Relaxed structures from a DFT study of interstitial H near the interface of amorphous HfO2 on amorphous InGaZnO4

They can include metastable forms and reference structures, such as a clean host or a free molecule. Learned potentials proposed many of the starting structures, and made any amorphous part.

A periodic cell (Ga40HHf80In40O320Zn40, charge -1), relaxed in HSE06:
521
Lattice="11 11 0 -11 11 0 0 0 26.3517" pbc="T T T"
O -3.107 12.064 0.022
O -4.933 8.39 0.1
O 6.061 8.436 0.09
O 7.877 12.057 0.062
In -9.25 9.366 0.193
In 1.687 9.37 0.225
O 4.251 5.93 0.42
O 4.355 16.725 0.429
O -5.742 11.087 0.475
O 5.177 11.122 0.482
Ga 0.929 4.334 0.711
O -7.567 8.295 0.659
O 3.414 8.391 0.678
Ga 0.811 15.337 0.704
H -5.791 14.885 0.839
In -1.453 2.169 0.878
O -0.566 5.634 0.914
In -1.423 13.061 0.912
O -0.641 16.623 0.913
Zn -5.786 13.076 0.971
Zn 5.23 13.054 1.004
O 0.194 8.006 1.119
O 0.23 18.975 1.095
O -3.345 9.765 1.53
O 7.675 9.781 1.522
Zn -4.013 7.511 1.607
Zn 7.029 7.645 1.641
O -3.797 5.435 1.678
O -3.761 16.56 1.7
In -6.158 9.579 1.805
In 4.806 9.619 1.825
O -10.243 10.296 1.832
In -1.295 9.573 1.885
O 0.755 10.319 1.864
In -9.107 12.038 1.922
In 1.892 12.056 1.938
In -1.268 20.56 1.87
O 0.782 2.848 1.984
O 1.855 5.369 2.001
O 0.723 13.831 1.965
O 1.835 16.359 1.953
Zn -3.746 11.582 2.057
Zn 7.277 11.607 2.054
Ga -1.987 5.514 2.23
O 3.646 13.179 2.21
In 3.624 17.63 2.173
In 3.603 6.678 2.253
O -2.204 7.451 2.33
O -7.358 13.117 2.256
Ga -1.996 16.541 2.331
Ga 0.627 6.761 2.434
O 6.613 13.441 2.369
Zn -5.044 15.22 2.357
Ga 0.646 17.762 2.442
O -2.162 18.508 2.381
O -4.393 13.364 2.469
O -1.748 3.672 2.625
O -1.708 11.789 2.611
O 9.256 11.892 2.655
O -1.782 14.671 2.67
O -5.653 7.75 2.77
O 5.358 7.81 2.776
O -7.796 10.421 2.829
Zn 2.989 3.784 2.9
O 3.196 10.473 2.873
Zn 2.957 14.826 2.872
Zn 6.195 15.241 2.886
O 1.948 7.833 3.123
O 1.978 18.808 3.12
O 4.53 4.942 3.442
O -5.151 10.801 3.415
O 5.865 10.878 3.396
O 4.514 15.917 3.465
O -0.53 5.924 3.644
Ga -9.374 9.603 3.571
Ga 1.593 9.627 3.58
Zn -6.745 11.912 3.728
Zn 4.242 11.963 3.726
O -0.508 16.924 3.652
In 0.137 3.857 3.778
Zn 8.158 13.468 3.823
Zn -2.986 13.59 3.844
In 0.103 14.831 3.791
O -0.666 9.298 3.941
O -0.646 20.319 3.938
O -9.772 11.603 4.1
O 1.207 11.635 4.11
O -3.335 5.977 4.529
In -1.878 7.6 4.519
O 2.025 4.019 4.59
In -0.825 11.406 4.592
In 10.204 11.393 4.595
O 2.001 15.019 4.564
O -3.259 16.989 4.569
In -1.851 18.637 4.556
In 5.839 7.141 4.689
In -5.211 7.166 4.726
Ga 6.84 10.379 4.844
O 3.707 6.869 4.921
Ga -4.157 10.358 4.861
O -3.718 8.623 4.992
O 7.287 8.649 4.973
O 3.685 17.841 4.969
O 6.805 14.258 5.053
O -0.765 2.65 5.184
O -2.82 11.633 5.247
O 8.188 11.655 5.242
O -0.761 13.637 5.214
O -4.145 14.19 5.274
O -8.941 9.424 5.436
O 2.055 9.445 5.431
O -7.249 12.662 5.43
O 3.747 12.719 5.42
In 3.667 4.867 5.523
In 3.63 15.839 5.542
Ga -3.732 4.812 5.894
Ga -3.72 15.822 5.916
Ga -7.99 8.026 6.146
Ga 3.015 8.039 6.11
In -8.975 11.603 6.091
In 2.01 11.629 6.089
Zn -5.586 13.142 6.137
Zn 5.448 13.162 6.072
O -5.357 5.605 6.306
O 5.983 11.09 6.329
O -5.343 16.65 6.284
O -5.013 11.065 6.352
O -1.08 7.5 6.465
O -0.043 10.749 6.497
O -1.072 18.516 6.498
O -0.035 21.75 6.504
O -6.249 8.474 6.742
O 4.739 8.497 6.736
Zn 0.389 8.799 6.742
Zn 0.401 19.803 6.778
Ga -0.35 3.048 6.935
Ga -0.364 14.051 6.958
Ga -3.267 11.978 7.082
Ga 7.746 11.973 7.084
O 0.081 4.76 7.429
O -2.664 4.895 7.402
O 1.828 7.424 7.354
O 0.068 15.766 7.443
O 1.828 18.435 7.405
O 3.326 4.521 7.545
Ga -6.123 10.141 7.493
Ga 4.869 10.163 7.474
O -2.68 15.917 7.451
O 1.005 1.919 7.604
Ga -1.228 6.087 7.581
O 0.997 12.921 7.615
O 3.291 15.511 7.563
Ga -1.241 17.095 7.606
Zn -5.447 6.959 7.724
Zn 5.547 6.989 7.716
O -7.868 10.7 7.715
O 3.129 10.733 7.705
O 6.483 13.239 7.716
O -1.797 2.17 7.759
O -4.551 13.186 7.794
O -1.814 13.172 7.773
Zn 1.765 5.608 8.057
O -2.557 10.601 8.095
O 8.453 10.599 8.085
Zn 1.744 16.612 8.089
In -0.615 11.378 8.428
In 10.393 11.387 8.435
O -3.823 7.286 8.702
O 7.171 7.307 8.697
O 0.595 9.527 8.834
O 0.585 20.533 8.849
In -3.192 3.455 8.927
In -3.208 14.446 8.94
O 5.739 10.42 9.044
O -5.268 10.385 9.074
Zn 2.027 2.262 9.165
Ga 4.208 4.538 9.248
Zn 2.033 13.257 9.166
O 4.507 6.444 9.252
O -0.76 6.663 9.327
In -3.447 9.193 9.275
In 7.545 9.21 9.276
Ga -8.634 9.993 9.265
Ga 2.369 10.002 9.25
Ga 4.203 15.535 9.251
O 4.505 17.433 9.261
O -0.762 17.668 9.349
Zn -5.492 12.383 9.474
Zn 5.507 12.395 9.456
O -7.076 13.694 9.559
O 3.937 13.689 9.554
O -7.384 8.898 10.025
O 3.622 8.909 10.012
O -4.902 15.487 10
O 6.107 15.481 9.997
O 2.398 5.395 10.095
Ga -0.105 8.32 10.059
O 2.392 16.394 10.111
Ga -0.115 19.326 10.075
O -8.856 11.468 10.284
O 2.158 11.467 10.285
O -3.823 12.967 10.333
O 7.182 12.962 10.294
O -0.902 11.898 10.392
O 10.089 11.904 10.397
In -4.683 6.597 10.55
In 6.317 6.603 10.541
Ga 3.151 7.135 10.532
Ga 3.146 18.13 10.545
O -1.989 3.959 10.607
O -1.727 9.007 10.599
O -2.001 14.958 10.625
O -1.738 20.02 10.605
Ga -1.386 5.688 10.78
Ga -1.391 16.684 10.795
O 1.342 2.757 10.946
O 1.355 13.751 10.949
O 1.383 7.889 11.066
O -4.519 8.766 11.098
O 6.471 8.781 11.09
Ga -6.088 9.836 11.101
Ga 4.903 9.843 11.109
O 1.376 18.892 11.076
O -5.983 11.666 11.306
O 5.033 11.671 11.306
In -2.654 11.682 11.385
In 8.332 11.683 11.384
Ga 1.695 4.415 11.617
O -2.837 6.425 11.611
Zn -10.359 11.604 11.557
Zn 0.65 11.611 11.554
In 3.382 12.847 11.574
In -7.628 12.85 11.571
Ga 1.695 15.407 11.632
O -2.842 17.434 11.615
Zn -4.221 14.362 11.716
Zn 6.779 14.361 11.7
O -0.006 5.219 11.897
O -6.466 6.729 11.869
O 4.534 6.734 11.863
O -0.009 16.209 11.907
O 3.466 3.921 12.164
O 3.474 14.915 12.162
In -1.128 3.249 12.472
In -2.428 8.442 12.533
In -1.134 14.246 12.483
In -2.428 19.45 12.54
O 0.298 9.953 12.567
O 0.281 20.947 12.571
O -6.76 9.42 12.79
O 4.232 9.421 12.793
Ga 4.448 5.23 12.885
O -3.056 13.172 12.916
O 7.937 13.179 12.901
Ga 4.452 16.224 12.889
Ga 1.044 8.322 12.951
O -2.905 10.504 13.014
O 8.082 10.511 13.019
Ga 1.038 19.32 12.958
O -4.83 15.534 13.15
O 6.171 15.527 13.149
O -0.23 1.561 13.185
O -0.222 12.564 13.188
O -0.621 7.488 13.348
O -8.367 12.021 13.318
O 2.643 12.026 13.324
O 2 6.702 13.448
O -0.626 18.482 13.353
Zn -5.473 8.273 13.507
Zn 5.523 8.276 13.507
O 1.998 17.699 13.453
O 1.139 3.915 13.585
O 1.15 14.915 13.592
Zn -3.255 5.795 13.71
Zn -3.253 16.803 13.714
O -3.773 7.633 13.832
O 7.224 7.641 13.835
O -1.618 4.614 13.983
Zn -0.72 10.722 13.951
Zn 10.279 10.725 13.961
O -1.618 15.615 13.991
Hf 0.218 5.732 14.123
Zn -7.737 10.324 14.144
Hf 0.219 16.728 14.13
Zn 3.26 10.327 14.15
Hf 1.421 2.123 14.458
Hf 1.43 13.122 14.466
Hf -3.572 11.976 14.634
Hf 7.427 11.977 14.636
O 4.252 5.528 14.712
O 1.842 8.859 14.741
O 4.25 16.522 14.715
O 1.839 19.856 14.741
O -5.343 13.269 15.072
O 5.658 13.264 15.083
Hf 2.978 7.148 15.268
O -6.294 8.211 15.332
O 4.708 8.213 15.335
Hf 2.978 18.143 15.269
O -2.029 10.896 15.386
O 8.972 10.901 15.394
Hf -5.339 15.247 15.399
Hf 5.658 15.242 15.405
O -10.334 11.319 15.518
O 0.671 11.32 15.513
O -3.664 5.194 15.662
O -4.917 10.833 15.711
O 6.093 10.837 15.727
O -2.562 13.362 15.723
O 8.44 13.363 15.726
O -3.66 16.194 15.662
O 1.635 5.672 15.818
O -8.13 13.628 15.83
O 2.876 13.623 15.845
O 1.64 16.666 15.825
O 0.096 2.797 15.925
O -0.807 6.017 15.905
O 0.1 13.797 15.932
O -0.802 17.015 15.911
O -7.656 10.74 16.053
O 3.35 10.743 16.058
Hf -1.824 4.279 16.192
Hf -1.821 15.277 16.197
Hf -6.486 12.27 16.51
Hf 4.521 12.268 16.53
Hf -0.99 1.166 16.585
Hf -0.992 12.164 16.573
Hf -9.695 9.73 16.714
Hf 1.307 9.736 16.717
Hf -5.172 9.047 16.783
Hf 5.832 9.045 16.787
O -3.497 8.059 16.928
O 7.509 8.059 16.938
O 2.395 7.86 17.135
O -0.2 8.262 17.126
O 2.392 18.852 17.136
O -0.2 19.259 17.135
O -5.617 15.292 17.335
O 5.378 15.287 17.338
Hf 0.586 6.41 17.439
Hf 0.593 17.41 17.445
Hf 1.748 3.35 17.463
Hf 1.758 14.353 17.478
O -0.136 4.335 17.647
O -0.124 15.34 17.651
O -0.522 10.604 17.81
O 10.465 10.598 17.819
O -5.913 7.413 17.918
O 5.091 7.416 17.926
O -2.705 4.626 17.956
O -5.174 12.463 18.021
O 5.841 12.476 18.046
O -2.696 15.63 17.959
Hf -1.966 8.757 18.129
Hf -1.964 19.758 18.141
Hf -4.269 6.111 18.166
O -7.543 13.293 18.243
Hf -4.265 17.11 18.172
O -1.677 1.979 18.306
O -1.665 12.982 18.291
O 3.465 13.287 18.259
O -8.749 10.244 18.35
O 2.251 10.262 18.352
O 2.086 5.148 18.536
O -5.903 9.919 18.527
O 5.093 9.929 18.523
O -3.045 10.407 18.55
O 1.022 1.947 18.602
O 7.949 10.401 18.569
O 1.03 12.975 18.645
O 2.093 16.148 18.553
Hf -7.457 8.5 19.034
Hf 3.534 8.504 19.028
Hf -5.8 14.209 19.142
O -2.887 7.191 19.194
Hf 5.203 14.218 19.16
O -2.883 18.189 19.204
Hf -1.193 3.781 19.304
O -0.428 6.133 19.309
Hf -1.179 14.779 19.303
O -0.417 17.133 19.322
Hf -1.339 11.411 19.634
Hf 9.657 11.414 19.646
O -5.17 5.288 19.704
O 1.66 7.77 19.686
Hf -4.698 11.255 19.744
Hf -8.451 11.838 19.657
Hf 2.549 11.842 19.682
O -5.163 16.284 19.708
O 1.661 18.773 19.695
Hf 6.297 11.256 19.753
O -1.024 8.957 19.954
O -1.028 19.953 19.975
O -4.154 13.502 20.104
O 6.823 13.51 20.175
O -6.455 12.28 20.34
Hf 1.365 5.769 20.362
O 4.543 12.285 20.37
Hf 1.368 16.768 20.377
O -2.379 4.779 20.545
O -2.36 15.78 20.548
O -8.015 9.933 20.625
O 2.996 9.928 20.614
O -10.494 11.166 20.599
O 0.512 11.171 20.606
O 0.413 4.028 20.691
O -6.75 7.587 20.668
O 4.251 7.591 20.671
O -1.299 13.191 20.732
O 0.413 15.032 20.722
O -1.307 2.198 20.758
O -6.838 14.838 20.792
O 4.156 14.842 20.799
Hf -1.755 6.692 20.911
O -2.897 11.159 20.914
O 8.093 11.177 20.922
Hf -1.753 17.693 20.917
Hf 0.773 9.121 21.043
Hf 0.793 20.125 21.037
O -8.746 13.001 21.328
O -5.019 9.919 21.435
O 5.973 9.928 21.439
O 2.257 13.003 21.376
Hf 4.65 5.715 21.61
Hf 4.65 16.732 21.606
Hf -3.504 3.563 21.745
O 0.155 7.013 21.73
Hf -3.506 14.535 21.704
O 0.152 18.029 21.746
Hf 0.375 2.237 21.861
O -3.103 7.83 21.852
Hf 0.366 13.225 21.864
O -3.119 18.823 21.857
O 2.535 5.901 21.972
O 2.526 16.933 21.993
O -4.509 5.226 22.287
Hf 4.171 9.23 22.259
Hf -6.829 9.268 22.297
Hf -6.909 13.339 22.303
Hf 4.104 13.343 22.326
O -4.507 16.201 22.291
Hf -3.134 9.78 22.398
Hf 7.891 9.779 22.386
O -0.903 9.532 22.545
O 2.077 8.67 22.586
O 2.07 19.691 22.608
O -0.953 20.546 22.57
O 4.024 11.235 22.841
O -6.907 11.255 22.837
O -4.843 13.36 22.753
O -2.052 5.651 22.862
O 6.131 13.434 22.884
O -2.073 16.67 22.877
O -5.921 7.432 23.108
O 5.104 7.384 23.096
O -2.307 13.881 23.186
O 4.13 15.301 23.221
O -2.344 2.926 23.268
O 4.165 4.262 23.261
O 0.53 0.826 23.432
Hf 1.53 6.947 23.443
O 0.612 11.815 23.445
O 0.352 3.401 23.504
O 0.364 14.38 23.52
Hf -3.802 17.743 23.541
Hf 1.511 17.968 23.455
Hf -3.741 6.724 23.57
O -2.444 11.112 23.968
O 8.487 11.117 24.012
O -3.66 8.715 24.131
O 7.242 8.777 24.099
O -7.956 13.048 24.122
Hf -0.598 10.403 24.342
O 3.229 13.119 24.291
Hf -1.358 15.381 24.294
Hf -1.321 4.427 24.353
Hf 10.37 10.422 24.368
O -7.026 9.346 24.534
O 3.934 9.287 24.493
O -4.808 11.131 24.47
Hf -3.764 12.931 24.511
O 0.092 6.024 24.596
O 2.966 6.346 24.644
O 6.102 11.322 24.583
Hf 7.279 13.011 24.59
O 0.063 17.013 24.59
O 2.946 17.37 24.697
O -5.116 5.868 24.885
O 0.622 8.622 24.882
Hf 4.107 11.252 24.87
Hf -6.802 11.405 24.873
O -5.162 16.795 24.919
O 0.608 19.634 24.882
Hf 1.183 2.071 24.977
Hf 1.18 13.064 24.999
Hf 4.104 4.366 25.233
Hf 3.969 15.39 25.185
O -2.491 6.308 25.275
Hf -6.427 7.479 25.294
O -5.694 13.485 25.331
O -2.553 17.403 25.276
Hf 4.535 7.456 25.362
O -2.934 14.639 25.455
O -2.757 3.587 25.636
O 5.542 14.095 25.73
Hf -3.707 9.994 25.791
Hf 7.275 10.033 25.775
O -0.221 0.804 25.914
O -0.243 3.375 25.937
Hf -0.837 7.281 25.864
O -1.677 9.25 25.895
O -0.186 11.779 25.908
O -0.358 14.331 25.93
Hf -0.839 18.281 25.862
O -1.704 20.242 25.886
O 2.317 3.697 25.988
O 2.193 14.72 25.971
O -8.591 11.425 26.126
O 2.379 11.417 26.128
Zn -4.139 4.849 26.224
Zn -3.896 16.106 26.21
